Relaxed structures: P6/mmm TaB2(10-12) on P63/mmc Mg(10-10)

5 cells of TaB2(10-12) on 6 of Mg(10-10), with [10-1-1] along [1-210]; the film is strained by +1.9% and +0.0% in the plane and −0.4% along its normal. The learned potential PET-MAD placed the film on the substrate, for up to three pairs of terminations. DFT then relaxed up to 6 Å on each side of the interface, with the rest of the substrate held and the rest of the film rigid, and the same atoms of each slab alone.

The interface (80 B, 60 Mg and 40 Ta atoms), relaxed in r2SCAN+rVV10:
180
Lattice="6.2835 0 0 0 15.7095 0 0 0 38.4" pbc="T T F"
Mg 3.138 3.925 7.261
Mg 6.28 3.925 7.261
Mg 3.138 9.161 7.261
Mg 6.28 9.161 7.261
Mg 3.138 14.398 7.261
Mg 6.28 14.398 7.261
Mg 1.567 1.307 8.025
Mg 4.709 1.307 8.025
Mg 1.567 6.543 8.025
Mg 4.709 6.543 8.025
Mg 1.567 11.78 8.025
Mg 4.709 11.78 8.025
Mg 1.568 3.927 9.952
Mg 4.71 3.927 9.952
Mg 1.568 9.163 9.952
Mg 4.71 9.163 9.952
Mg 1.568 14.399 9.952
Mg 4.71 14.399 9.952
Mg 3.14 1.31 10.804
Mg 6.282 1.31 10.804
Mg 3.14 6.546 10.804
Mg 6.282 6.546 10.804
Mg 3.14 11.783 10.804
Mg 6.282 11.783 10.804
Mg 0 3.927 12.658
Mg 3.142 3.927 12.658
Mg 0 9.164 12.658
Mg 3.142 9.164 12.658
Mg 0 14.4 12.658
Mg 3.142 14.4 12.658
Mg 1.571 1.309 13.565
Mg 4.713 1.309 13.565
Mg 1.571 6.546 13.565
Mg 4.713 6.546 13.565
Mg 1.571 11.782 13.565
Mg 4.713 11.782 13.565
Mg 1.565 3.928 15.205
Mg 4.706 3.929 15.275
Mg 1.533 9.186 15.414
Mg 1.532 14.382 15.416
Mg 4.674 9.187 15.569
Mg 4.674 14.382 15.574
Mg 3.141 1.281 16.257
Mg 3.14 6.582 16.255
Mg 3.087 11.784 16.32
Mg 0.027 1.188 16.431
Mg 0.026 6.676 16.427
Mg 0.004 11.782 16.392
Mg 0.067 3.936 17.677
Mg 3.023 3.935 17.753
Mg 2.679 8.86 18.311
Mg 2.67 14.722 18.315
Mg 4.715 11.793 18.916
Mg 4.747 2.002 18.959
Mg 4.747 5.873 18.958
Mg 1.491 11.792 19.1
Mg 1.412 1.82 19.165
Mg 1.415 6.053 19.162
Mg 5.698 8.794 19.183
Mg 5.687 14.793 19.182
Ta 3.267 3.938 20.803
Ta 3.307 0.702 20.906
Ta 3.307 7.174 20.905
Ta 3.312 10.196 20.884
Ta 3.312 13.389 20.884
B 5.598 0.792 21.156
B 5.569 3.938 21.169
B 5.598 7.084 21.156
B 5.605 10.243 21.187
B 5.605 13.343 21.187
B 4.859 2.37 21.498
B 4.859 5.506 21.498
B 4.879 11.793 21.534
B 4.912 8.668 21.563
B 4.912 14.917 21.564
Ta 0.873 2.362 22.174
Ta 0.874 5.514 22.173
Ta 0.885 8.658 22.181
Ta 0.896 11.793 22.194
Ta 0.885 14.928 22.181
B 3.274 2.362 22.556
B 3.274 5.514 22.556
B 3.282 8.666 22.621
B 3.288 11.793 22.59
B 3.282 14.919 22.621
B 2.51 0.795 23.042
B 2.502 3.938 23.002
B 2.51 7.081 23.041
B 2.515 10.228 23.044
B 2.515 13.358 23.044
Ta 4.886 0.797 23.52
Ta 4.87 3.938 23.514
Ta 4.886 7.079 23.52
Ta 4.892 10.225 23.531
Ta 4.892 13.36 23.531
B 0.975 0.795 23.972
B 0.974 3.938 23.963
B 0.975 7.082 23.972
B 0.98 10.223 23.981
B 0.98 13.363 23.981
B 0.215 2.369 24.433
B 0.215 5.508 24.433
B 0.224 8.65 24.442
B 0.222 11.793 24.446
B 0.223 14.936 24.442
Ta 2.59 2.368 24.905
Ta 2.59 5.508 24.905
Ta 2.593 8.652 24.92
Ta 2.599 11.793 24.917
Ta 2.593 14.934 24.92
B 4.975 2.367 25.374
B 4.975 5.509 25.374
B 4.979 8.648 25.378
B 4.978 11.793 25.384
B 4.979 14.938 25.378
B 4.22 0.798 25.837
B 4.215 3.938 25.833
B 4.22 7.078 25.837
B 4.22 10.22 25.841
B 4.22 13.365 25.841
Ta 0.315 0.796 26.31
Ta 0.315 3.938 26.31
Ta 0.315 7.08 26.31
Ta 0.315 10.222 26.31
Ta 0.315 13.364 26.31
B 2.7 0.796 26.759
B 2.7 3.938 26.759
B 2.7 7.08 26.759
B 2.7 10.222 26.759
B 2.7 13.364 26.759
B 1.935 2.367 27.216
B 1.935 5.509 27.216
B 1.935 8.651 27.216
B 1.935 11.793 27.216
B 1.935 14.934 27.216
Ta 4.299 2.367 27.712
Ta 4.299 5.509 27.712
Ta 4.299 8.651 27.712
Ta 4.299 11.793 27.712
Ta 4.299 14.935 27.712
B 0.393 2.367 28.144
B 0.393 5.509 28.144
B 0.393 8.651 28.144
B 0.393 11.793 28.144
B 0.393 14.935 28.144
B 5.884 0.795 28.607
B 5.884 3.937 28.607
B 5.884 7.079 28.607
B 5.884 10.221 28.607
B 5.884 13.363 28.607
Ta 2.024 0.795 29.027
Ta 2.024 3.937 29.027
Ta 2.024 7.079 29.027
Ta 2.024 10.221 29.027
Ta 2.024 13.363 29.027
B 4.366 0.796 29.707
B 4.366 3.938 29.707
B 4.366 7.08 29.707
B 4.366 10.222 29.707
B 4.366 13.364 29.707
B 3.623 2.366 30.163
B 3.623 5.508 30.163
B 3.623 8.65 30.163
B 3.623 11.792 30.163
B 3.623 14.934 30.163
Ta 6.072 2.366 30.382
Ta 6.072 5.508 30.382
Ta 6.072 8.65 30.382
Ta 6.072 11.792 30.382
Ta 6.072 14.934 30.382
B 2.05 2.366 30.951
B 2.05 5.508 30.951
B 2.05 8.649 30.951
B 2.05 11.791 30.951
B 2.05 14.933 30.951
B 1.26 0.794 31.202
B 1.26 3.936 31.202
B 1.26 7.077 31.202
B 1.26 10.219 31.202
B 1.26 13.361 31.202

The strained slab of P6/mmm TaB2(10-12) alone (80 B and 40 Ta atoms), relaxed in r2SCAN+rVV10:
120
Lattice="6.2835 0 0 0 15.7095 0 0 0 24" pbc="T T F"
Ta 3.389 0.798 6.878
Ta 3.389 3.94 6.878
Ta 3.389 7.082 6.878
Ta 3.389 10.224 6.878
Ta 3.389 13.365 6.878
B 5.114 2.369 6.971
B 5.114 5.511 6.973
B 5.114 8.653 6.972
B 5.115 11.794 6.971
B 5.114 14.936 6.974
B 5.694 0.798 7.148
B 5.694 3.94 7.148
B 5.694 7.082 7.148
B 5.694 10.224 7.148
B 5.694 13.365 7.148
Ta 0.945 2.369 8.103
Ta 0.946 5.511 8.103
Ta 0.946 8.653 8.103
Ta 0.945 11.795 8.103
Ta 0.946 14.936 8.103
B 3.306 2.369 8.563
B 3.306 5.511 8.563
B 3.306 8.653 8.563
B 3.305 11.794 8.563
B 3.306 14.936 8.563
B 2.535 0.798 9.001
B 2.535 3.94 9.001
B 2.535 7.082 9.001
B 2.535 10.223 9.001
B 2.535 13.365 9.001
Ta 4.909 0.798 9.483
Ta 4.909 3.94 9.483
Ta 4.909 7.082 9.483
Ta 4.909 10.223 9.483
Ta 4.909 13.366 9.483
B 0.996 0.798 9.913
B 0.996 3.94 9.913
B 0.996 7.082 9.913
B 0.996 10.223 9.913
B 0.996 13.366 9.913
B 0.23 2.369 10.357
B 0.23 5.511 10.357
B 0.23 8.653 10.357
B 0.23 11.794 10.356
B 0.23 14.936 10.357
Ta 2.617 2.369 10.854
Ta 2.617 5.511 10.854
Ta 2.617 8.653 10.854
Ta 2.617 11.794 10.854
Ta 2.617 14.936 10.854
B 4.993 2.369 11.307
B 4.993 5.511 11.307
B 4.993 8.653 11.307
B 4.993 11.794 11.307
B 4.993 14.936 11.307
B 4.241 0.798 11.788
B 4.241 3.94 11.788
B 4.241 7.082 11.788
B 4.241 10.224 11.788
B 4.241 13.365 11.788
Ta 0.328 0.798 12.252
Ta 0.328 3.94 12.252
Ta 0.328 7.082 12.252
Ta 0.328 10.224 12.252
Ta 0.328 13.366 12.252
B 2.714 0.798 12.701
B 2.714 3.94 12.701
B 2.714 7.082 12.701
B 2.714 10.223 12.701
B 2.714 13.365 12.701
B 1.948 2.368 13.158
B 1.948 5.51 13.158
B 1.948 8.652 13.158
B 1.948 11.794 13.158
B 1.948 14.936 13.158
Ta 4.312 2.369 13.654
Ta 4.312 5.511 13.654
Ta 4.312 8.653 13.654
Ta 4.312 11.794 13.654
Ta 4.312 14.936 13.654
B 0.406 2.369 14.087
B 0.406 5.511 14.087
B 0.406 8.652 14.087
B 0.406 11.794 14.087
B 0.406 14.936 14.087
B 5.897 0.797 14.55
B 5.897 3.939 14.55
B 5.897 7.081 14.55
B 5.897 10.223 14.55
B 5.897 13.365 14.55
Ta 2.037 0.797 14.969
Ta 2.037 3.939 14.969
Ta 2.037 7.081 14.969
Ta 2.037 10.223 14.969
Ta 2.037 13.364 14.969
B 4.38 0.798 15.65
B 4.38 3.94 15.65
B 4.38 7.082 15.65
B 4.38 10.224 15.65
B 4.38 13.366 15.65
B 3.636 2.368 16.106
B 3.636 5.51 16.106
B 3.636 8.652 16.106
B 3.636 11.793 16.106
B 3.636 14.935 16.106
Ta 6.085 2.368 16.325
Ta 6.085 5.509 16.325
Ta 6.085 8.651 16.325
Ta 6.085 11.793 16.325
Ta 6.085 14.935 16.325
B 2.063 2.367 16.894
B 2.063 5.509 16.894
B 2.063 8.651 16.894
B 2.063 11.793 16.894
B 2.063 14.935 16.894
B 1.273 0.795 17.144
B 1.273 3.937 17.144
B 1.273 7.079 17.144
B 1.273 10.221 17.144
B 1.273 13.363 17.144

The interface (80 B, 60 Mg and 40 Ta atoms), relaxed in r2SCAN+rVV10:
180
Lattice="6.2835 0 0 0 15.7095 0 0 0 38.4" pbc="T T F"
Mg 3.138 3.925 7.482
Mg 6.28 3.925 7.482
Mg 3.138 9.161 7.482
Mg 6.28 9.161 7.482
Mg 3.138 14.398 7.482
Mg 6.28 14.398 7.482
Mg 1.567 1.307 8.246
Mg 4.709 1.307 8.246
Mg 1.567 6.543 8.246
Mg 4.709 6.543 8.246
Mg 1.567 11.78 8.246
Mg 4.709 11.78 8.246
Mg 1.568 3.927 10.173
Mg 4.71 3.927 10.173
Mg 1.568 9.163 10.173
Mg 4.71 9.163 10.173
Mg 1.568 14.399 10.173
Mg 4.71 14.399 10.173
Mg 3.14 1.31 11.024
Mg 6.282 1.31 11.024
Mg 3.14 6.546 11.024
Mg 6.282 6.546 11.024
Mg 3.14 11.783 11.024
Mg 6.282 11.783 11.024
Mg 0 3.927 12.878
Mg 3.142 3.927 12.878
Mg 0 9.164 12.878
Mg 3.142 9.164 12.878
Mg 0 14.4 12.878
Mg 3.142 14.4 12.878
Mg 1.571 1.309 13.785
Mg 4.713 1.309 13.785
Mg 1.571 6.546 13.785
Mg 4.713 6.546 13.785
Mg 1.571 11.782 13.785
Mg 4.713 11.782 13.785
Mg 1.552 3.929 15.616
Mg 4.686 3.928 15.615
Mg 1.562 9.159 15.653
Mg 1.56 14.405 15.654
Mg 4.722 9.165 15.787
Mg 4.724 14.4 15.79
Mg 3.051 1.332 16.417
Mg 3.051 6.525 16.418
Mg 0.151 11.778 16.432
Mg 0.049 1.284 16.519
Mg 0.049 6.577 16.518
Mg 3.143 11.786 16.48
Mg 6.209 3.936 18.187
Mg 2.969 9.286 18.415
Mg 2.969 14.303 18.414
Mg 3.234 3.938 18.504
Mg 4.527 1.18 18.819
Mg 4.526 6.701 18.819
Mg 6.203 9.023 18.787
Mg 4.973 11.801 18.791
Mg 6.204 14.57 18.796
Mg 1.379 1.799 19.608
Mg 1.378 6.076 19.609
Mg 1.507 11.794 19.756
B 3.919 8.639 20.499
B 3.92 14.949 20.499
B 3.789 2.394 20.57
B 3.79 5.484 20.57
B 3.819 11.794 20.666
B 3.127 10.202 20.847
B 3.127 13.386 20.846
B 3.147 0.794 20.915
B 3.095 3.939 20.932
B 3.147 7.084 20.915
Ta 5.458 3.939 21.448
Ta 5.466 0.783 21.522
Ta 5.466 7.096 21.522
Ta 5.452 10.242 21.495
Ta 5.452 13.346 21.495
B 1.575 0.772 21.77
B 1.552 3.939 21.78
B 1.575 7.107 21.77
B 1.571 10.208 21.75
B 1.571 13.38 21.75
B 0.824 2.372 22.211
B 0.824 5.507 22.211
B 0.824 8.664 22.204
B 0.839 11.794 22.231
B 0.824 14.923 22.204
Ta 3.189 2.372 22.825
Ta 3.189 5.506 22.825
Ta 3.185 8.657 22.797
Ta 3.188 11.794 22.848
Ta 3.185 14.932 22.797
B 5.581 2.376 23.233
B 5.581 5.503 23.233
B 5.583 8.659 23.249
B 5.583 14.929 23.249
B 5.59 11.794 23.252
B 4.8 0.796 23.719
B 4.802 3.939 23.7
B 4.8 7.082 23.718
B 4.799 10.223 23.714
B 4.799 13.365 23.714
Ta 0.884 0.797 24.201
Ta 0.88 3.939 24.21
Ta 0.884 7.082 24.201
Ta 0.886 10.22 24.209
Ta 0.886 13.368 24.209
B 3.262 0.795 24.65
B 3.263 3.939 24.653
B 3.262 7.084 24.65
B 3.262 10.222 24.655
B 3.262 13.366 24.655
B 2.491 2.368 25.125
B 2.491 5.511 25.125
B 2.494 8.651 25.118
B 2.492 11.794 25.134
B 2.494 14.937 25.118
Ta 4.867 2.369 25.561
Ta 4.867 5.509 25.561
Ta 4.865 8.652 25.566
Ta 4.871 11.794 25.564
Ta 4.865 14.935 25.566
B 0.969 2.368 26.049
B 0.969 5.51 26.049
B 0.969 8.652 26.049
B 0.969 11.794 26.049
B 0.969 14.936 26.049
B 0.214 0.797 26.51
B 0.214 3.939 26.51
B 0.214 7.081 26.51
B 0.214 10.223 26.51
B 0.214 13.364 26.51
Ta 2.594 0.797 26.992
Ta 2.594 3.939 26.992
Ta 2.594 7.081 26.992
Ta 2.594 10.223 26.992
Ta 2.594 13.365 26.992
B 4.978 0.797 27.442
B 4.978 3.939 27.442
B 4.978 7.081 27.442
B 4.978 10.223 27.442
B 4.978 13.365 27.442
B 4.206 2.369 27.896
B 4.206 5.511 27.896
B 4.206 8.652 27.896
B 4.206 11.794 27.896
B 4.206 14.936 27.896
Ta 0.296 2.367 28.346
Ta 0.296 5.509 28.346
Ta 0.296 8.651 28.346
Ta 0.296 11.793 28.346
Ta 0.296 14.935 28.346
B 2.671 2.368 28.831
B 2.671 5.51 28.831
B 2.671 8.652 28.831
B 2.671 11.794 28.831
B 2.671 14.936 28.831
B 1.885 0.797 29.282
B 1.885 3.939 29.282
B 1.885 7.081 29.282
B 1.885 10.223 29.282
B 1.885 13.365 29.282
Ta 4.297 0.798 29.718
Ta 4.297 3.94 29.718
Ta 4.297 7.082 29.718
Ta 4.297 10.224 29.718
Ta 4.297 13.366 29.718
B 0.28 0.796 30.51
B 0.28 3.937 30.51
B 0.28 7.079 30.51
B 0.28 10.221 30.51
B 0.28 13.363 30.51
B 5.886 2.367 30.635
B 5.886 5.508 30.635
B 5.886 8.65 30.635
B 5.886 11.792 30.635
B 5.886 14.934 30.635
Ta 1.935 2.369 30.977
Ta 1.935 5.511 30.977
Ta 1.935 8.653 30.977
Ta 1.935 11.794 30.977
Ta 1.935 14.936 30.977

The strained slab of P6/mmm TaB2(10-12) alone (80 B and 40 Ta atoms), relaxed in r2SCAN+rVV10:
120
Lattice="6.2835 0 0 0 15.7095 0 0 0 24" pbc="T T F"
B 3.959 2.368 6.811
B 3.959 5.51 6.811
B 3.959 8.652 6.811
B 3.959 11.793 6.811
B 3.959 14.935 6.811
B 3.18 0.797 7.075
B 3.18 3.939 7.075
B 3.18 7.081 7.075
B 3.18 10.222 7.075
B 3.18 13.364 7.075
Ta 5.456 0.797 7.662
Ta 5.456 3.939 7.662
Ta 5.456 7.081 7.662
Ta 5.456 10.223 7.662
Ta 5.456 13.364 7.662
B 1.613 0.797 7.899
B 1.613 3.939 7.899
B 1.613 7.08 7.899
B 1.613 10.223 7.899
B 1.613 13.364 7.899
B 0.872 2.368 8.355
B 0.872 5.51 8.355
B 0.872 8.652 8.355
B 0.872 11.793 8.355
B 0.872 14.935 8.355
Ta 3.2 2.368 9.018
Ta 3.2 5.51 9.018
Ta 3.2 8.652 9.018
Ta 3.2 11.793 9.018
Ta 3.2 14.935 9.018
B 5.621 2.368 9.408
B 5.621 5.51 9.408
B 5.621 8.652 9.408
B 5.621 11.793 9.408
B 5.621 14.935 9.408
B 4.828 0.797 9.872
B 4.828 3.939 9.872
B 4.828 7.081 9.872
B 4.828 10.223 9.872
B 4.828 13.364 9.872
Ta 0.919 0.797 10.372
Ta 0.919 3.939 10.372
Ta 0.919 7.081 10.372
Ta 0.919 10.223 10.372
Ta 0.919 13.364 10.372
B 3.304 0.797 10.833
B 3.304 3.939 10.833
B 3.304 7.081 10.833
B 3.304 10.223 10.833
B 3.304 13.364 10.833
B 2.529 2.368 11.295
B 2.529 5.51 11.295
B 2.529 8.652 11.295
B 2.529 11.793 11.295
B 2.529 14.935 11.295
Ta 4.909 2.368 11.737
Ta 4.908 5.51 11.737
Ta 4.908 8.652 11.737
Ta 4.908 11.793 11.737
Ta 4.909 14.935 11.737
B 1.001 2.368 12.217
B 1.001 5.51 12.217
B 1.001 8.652 12.217
B 1.001 11.794 12.217
B 1.001 14.936 12.217
B 0.246 0.796 12.679
B 0.246 3.938 12.679
B 0.246 7.08 12.679
B 0.246 10.222 12.679
B 0.246 13.364 12.679
Ta 2.626 0.797 13.16
Ta 2.626 3.939 13.16
Ta 2.626 7.081 13.16
Ta 2.626 10.223 13.16
Ta 2.626 13.364 13.16
B 5.011 0.797 13.611
B 5.011 3.939 13.611
B 5.011 7.081 13.611
B 5.011 10.223 13.611
B 5.011 13.365 13.611
B 4.238 2.368 14.064
B 4.238 5.51 14.064
B 4.238 8.652 14.064
B 4.238 11.794 14.064
B 4.238 14.936 14.064
Ta 0.329 2.367 14.514
Ta 0.329 5.509 14.514
Ta 0.329 8.651 14.514
Ta 0.329 11.793 14.514
Ta 0.329 14.935 14.514
B 2.703 2.368 14.999
B 2.703 5.51 14.999
B 2.703 8.652 14.999
B 2.703 11.794 14.999
B 2.703 14.936 14.999
B 1.918 0.797 15.45
B 1.918 3.939 15.45
B 1.918 7.081 15.45
B 1.918 10.223 15.45
B 1.918 13.365 15.45
Ta 4.33 0.798 15.886
Ta 4.33 3.94 15.886
Ta 4.33 7.082 15.886
Ta 4.33 10.223 15.886
Ta 4.33 13.365 15.886
B 0.312 0.795 16.679
B 0.312 3.937 16.679
B 0.312 7.079 16.679
B 0.312 10.221 16.679
B 0.312 13.363 16.679
B 5.918 2.366 16.803
B 5.918 5.508 16.803
B 5.918 8.65 16.803
B 5.918 11.792 16.803
B 5.918 14.934 16.803
Ta 1.968 2.368 17.146
Ta 1.968 5.51 17.146
Ta 1.968 8.652 17.146
Ta 1.968 11.794 17.146
Ta 1.968 14.936 17.146
